Relaxed point defects in In7AlAs8 (F-43m)

Each is one defect in a periodic cell, named by the atoms that it adds and removes. Nearby atoms may have rearranged, and its site needn't be the most stable one. Unless it was free, the lattice is the bulk crystal's, which may come from another functional.

Ag in place of one Al atom (AgAl3As32In28, charge -2), relaxed in r2SCAN+rVV10:
64
Lattice="0 12.0546 0 -12.0546 0 0 0 0 12.0546" pbc="T T T"
In -6.028 6.025 0.002
Al -0.006 6.019 0.006
Al -6.031 12.044 0.005
As -7.475 1.427 1.419
As -10.622 4.573 1.418
As -1.428 7.471 1.426
As -4.578 10.623 1.425
As -1.507 1.509 1.506
As -4.515 4.517 1.518
As -7.535 7.538 1.519
As -10.544 10.546 1.506
In -9.034 0.007 3.019
In -12.043 3.016 3.019
In -6.078 3.008 3.005
In -9.038 5.966 3.004
In -3.014 6.087 3.016
In -12.049 9.029 3.016
In -5.96 9.036 3.014
In -3.018 12.053 3.018
As -4.522 1.515 4.522
As -1.52 4.514 4.516
As -7.496 4.55 4.532
As -10.532 7.524 4.52
As -7.534 10.53 4.515
As -10.637 1.413 4.589
As -4.556 7.495 4.556
As -1.424 10.623 4.575
In -9.032 3.02 5.947
Ag -6.021 6.032 6.029
In -0.005 6.025 6.027
In -3.014 9.038 5.958
In -6.029 12.049 6.027
Al -0.005 12.043 6.03
In -3.006 3.007 6.082
In -9.043 9.043 6.078
As -1.418 1.426 7.476
As -7.524 1.536 7.524
As -10.515 4.529 7.521
As -4.532 4.549 7.501
As -7.503 7.518 7.501
As -1.521 7.538 7.534
As -4.515 10.533 7.533
As -10.623 10.631 7.475
In -9.023 0.013 9.02
In -3.02 0.007 9.035
In -12.036 3.029 9.02
In -5.95 3.019 9.034
In -3.006 5.97 9.04
In -9.035 6.103 9.034
In -12.045 9.033 9.034
In -6.082 9.047 9.038
As -10.546 1.504 10.544
As -7.525 4.529 10.516
As -4.525 7.529 10.53
As -1.507 10.544 10.545
As -4.59 1.413 10.637
As -1.418 4.575 10.621
As -10.639 7.463 10.638
As -7.477 10.632 10.622
In -9.022 3.026 12.036
In -3.019 3.017 12.042
In -9.035 9.033 12.043
In -3.02 9.03 12.05
In 0 12.053 12.053

Ag in place of one Al atom (AgAl3As32In28, atomic moments summing to 1.2 μB), relaxed in r2SCAN+rVV10:
64
Lattice="0 12.0546 0 -12.0546 0 0 0 0 12.0546" pbc="T T T"
In -6.033 6.021 -0.001
Al -0.007 6.035 0.005
Al -6.014 12.044 0.005
As -7.473 1.435 1.426
As -10.614 4.577 1.426
As -1.43 7.476 1.429
As -4.571 10.62 1.426
As -1.504 1.513 1.504
As -4.509 4.528 1.514
As -7.524 7.544 1.514
As -10.54 10.548 1.505
In -9.031 0.011 3.013
In -12.039 3.021 3.012
In -6.035 3.013 3
In -9.033 6.011 3
In -3.012 6.094 3.013
In -12.052 9.041 3.006
In -5.956 9.04 3.011
In -3.006 12.049 3.005
As -4.52 1.503 4.52
As -7.518 4.528 4.546
As -1.517 4.525 4.509
As -10.544 7.526 4.519
As -7.525 10.535 4.509
As -10.635 1.417 4.58
As -4.582 7.47 4.579
As -1.428 10.621 4.569
In -6.032 0 6.029
In -9.053 3 5.984
In -3.001 3.009 6.04
In 0.001 6.019 6.029
In -9.038 9.048 6.039
In -3.013 9.039 5.953
Al -0.006 12.041 6.018
Ag -6.047 6.004 6.051
As -1.426 1.434 7.476
As -7.53 1.523 7.529
As -10.53 4.522 7.529
As -4.549 4.528 7.52
As -7.522 7.501 7.521
As -1.517 7.542 7.52
As -4.509 10.536 7.52
As -10.613 10.622 7.476
In -9.028 0.01 9.028
In -3.014 0.008 9.033
In -12.041 3.022 9.029
In -3.002 6.012 9.033
In -12.046 9.04 9.031
In -6.037 9.05 9.033
In -5.985 3 9.055
In -9.055 6.07 9.055
As -7.532 4.522 10.53
As -4.524 7.526 10.541
As -1.507 10.546 10.543
As -4.578 1.417 10.634
As -10.548 1.502 10.55
As -1.428 4.575 10.611
As -10.636 7.476 10.635
As -7.474 10.623 10.611
In -9.027 3.022 12.044
In -3.011 3.021 12.041
In -9.031 9.042 12.04
In -12.052 0 12.053
In -3.01 9.038 12.052

Ag in place of one Al atom (AgAl3As32In28, charge +2), relaxed in r2SCAN+rVV10:
64
Lattice="0 12.0546 0 -12.0546 0 0 0 0 12.0546" pbc="T T T"
In -12.044 0.011 0
In -9.027 3.027 0.011
Al -0.002 6.06 0.02
In -2.998 9.058 0.01
Al -5.994 12.052 0.02
As -7.466 1.448 1.442
As -10.606 4.588 1.442
As -1.429 7.494 1.444
As -4.561 10.626 1.445
As -1.501 1.521 1.515
As -4.506 4.541 1.522
As -7.514 7.549 1.522
As -10.533 10.554 1.515
In -9.019 0.024 3.017
In -2.996 0.005 3.016
In -12.031 3.036 3.016
In -6.018 3.031 3.01
In -9.023 6.036 3.01
In -3.008 6.109 3.018
In -5.945 9.047 3.019
In -12.05 9.059 3.015
As -4.517 1.516 4.533
As -1.515 4.54 4.52
As -10.538 7.539 4.533
As -7.514 10.54 4.521
As -10.627 1.428 4.582
As -7.519 4.536 4.574
As -4.604 7.45 4.612
As -1.43 10.624 4.581
In -6.028 0.016 6.039
In -9.053 3.003 6.006
In -2.997 3.031 6.041
In -12.04 6.028 6.037
In -3.011 9.043 5.959
In -9.023 9.058 6.041
Al -0.002 12.052 6.014
Ag -6.061 5.992 6.08
As -1.425 1.449 7.483
As -7.534 1.522 7.546
As -10.534 4.522 7.545
As -4.563 4.532 7.542
As -7.522 7.491 7.542
As -1.515 7.543 7.526
As -4.51 10.54 7.525
As -10.606 10.629 7.484
In -9.026 0.008 9.044
In -3.004 0.022 9.029
In -12.046 3.028 9.044
In -2.995 6.031 9.043
In -12.034 9.051 9.029
In -6.022 9.059 9.042
In -5.995 2.996 9.073
In -9.059 6.061 9.072
As -7.535 4.521 10.546
As -1.502 10.553 10.543
As -4.566 1.424 10.641
As -10.543 1.511 10.56
As -1.423 4.588 10.623
As -10.631 7.489 10.64
As -4.517 7.538 10.554
As -7.466 10.63 10.623
In -3 3.033 12.043
In -9.022 9.055 12.042
In -6.027 6.029 12.05

Ag in place of one Al atom (AgAl3As32In28, charge -1, atomic moments summing to 0.6 μB), relaxed in r2SCAN+rVV10:
64
Lattice="0 12.0546 0 -12.0546 0 0 0 0 12.0546" pbc="T T T"
Al -0.005 6.026 0.001
Al -6.02 12.042 0
As -7.472 1.435 1.423
As -10.607 4.575 1.424
As -1.435 7.469 1.416
As -4.573 10.614 1.415
As -1.502 1.509 1.497
As -4.508 4.524 1.507
As -7.523 7.542 1.507
As -10.541 10.545 1.498
In -9.029 0.007 3.013
In -12.038 3.019 3.012
In -6.03 3.007 3.005
In -9.029 6.013 3.009
In -3.009 6.087 3.016
In -5.956 9.041 3.012
In 0 9.032 2.999
In -3.006 12.043 3
As -4.511 1.494 4.516
As -7.515 4.521 4.533
As -1.519 4.509 4.506
As -10.546 7.531 4.517
As -7.535 10.528 4.505
As -10.633 1.414 4.576
As -4.572 7.475 4.556
As -1.423 10.618 4.564
In -3.014 9.037 5.949
In -9.049 3.001 5.982
Ag -6.037 6.011 6.035
In -0.003 6.014 6.018
In -6.035 12.047 6.019
Al -0.005 12.04 6.021
In -2.985 2.984 6.064
In -9.059 9.062 6.064
As -1.414 1.416 7.476
As -7.526 1.521 7.526
As -10.528 4.524 7.526
As -4.541 4.509 7.472
As -7.535 7.505 7.473
As -1.519 7.534 7.516
As -4.515 10.53 7.518
As -10.628 10.633 7.475
In -9.029 0.007 9.026
In -3.016 0.003 9.03
In -12.041 3.019 9.024
In -5.961 3.005 9.034
In -3.013 5.982 9.011
In -9.045 6.091 9.035
In -12.045 9.033 9.028
In -6.07 9.038 9.011
As -10.546 1.503 10.547
As -7.526 4.524 10.507
As -4.534 7.515 10.511
As -1.509 10.538 10.537
As -4.583 1.412 10.63
As -1.428 4.576 10.606
As -10.638 7.465 10.631
As -7.472 10.621 10.607
In -9.017 3.028 12.033
In -3.013 3.016 12.037
In -6.032 6.017 12.047
In -9.033 9.037 12.036
In -3.022 9.023 12.032
In -12.053 12.05 12.048

Ag in place of one Al atom (AgAl3As32In28, charge +1, atomic moments summing to 0.6 μB), relaxed in r2SCAN+rVV10:
64
Lattice="0 12.0546 0 -12.0546 0 0 0 0 12.0546" pbc="T T T"
Al -12.053 6.048 0.002
Al -5.997 12.048 0.001
As -7.467 1.441 1.422
As -10.602 4.579 1.422
As -1.431 7.478 1.424
As -4.563 10.618 1.422
As -1.5 1.516 1.495
As -4.504 4.532 1.507
As -7.514 7.546 1.507
As -10.535 10.547 1.497
In -9.021 0.017 3.005
In -12.03 3.028 3.004
In -6.016 3.017 2.999
In -9.02 6.027 3.001
In -3.005 6.096 3.014
In -12.05 9.045 2.998
In -5.946 9.046 3.012
In -2.994 12.049 2.998
As -4.513 1.498 4.512
As -7.515 4.524 4.545
As -1.513 4.523 4.503
As -10.543 7.528 4.512
As -7.521 10.536 4.501
As -10.627 1.422 4.565
As -4.59 7.458 4.58
As -1.42 10.622 4.561
In -3.005 9.046 5.944
In -6.029 0.007 6.026
In -9.049 3 5.988
In -2.987 3.004 6.033
In -12.044 6.019 6.024
In -9.038 9.058 6.03
Al -12.052 12.047 6.006
Ag -6.053 5.993 6.051
As -1.417 1.434 7.47
As -7.529 1.521 7.527
As -10.527 4.521 7.527
As -4.55 4.519 7.499
As -7.525 7.497 7.501
As -1.513 7.542 7.508
As -4.505 10.537 7.51
As -10.61 10.627 7.468
In -9.023 0.007 9.027
In -3.003 0.018 9.026
In -12.038 3.024 9.026
In -5.98 3.003 9.048
In -2.996 6.019 9.019
In -9.049 6.073 9.048
In -12.034 9.047 9.023
In -6.028 9.053 9.021
As -10.543 1.503 10.542
As -7.528 4.524 10.52
As -4.525 7.522 10.526
As -1.505 10.544 10.533
As -4.571 1.424 10.625
As -1.422 4.584 10.6
As -10.628 7.48 10.625
As -7.463 10.625 10.602
In -12.044 0.005 12.046
In -9.019 3.026 12.038
In -3 3.032 12.032
In -6.027 6.022 12.047
In -9.019 9.05 12.033
In -3.005 9.038 12.044
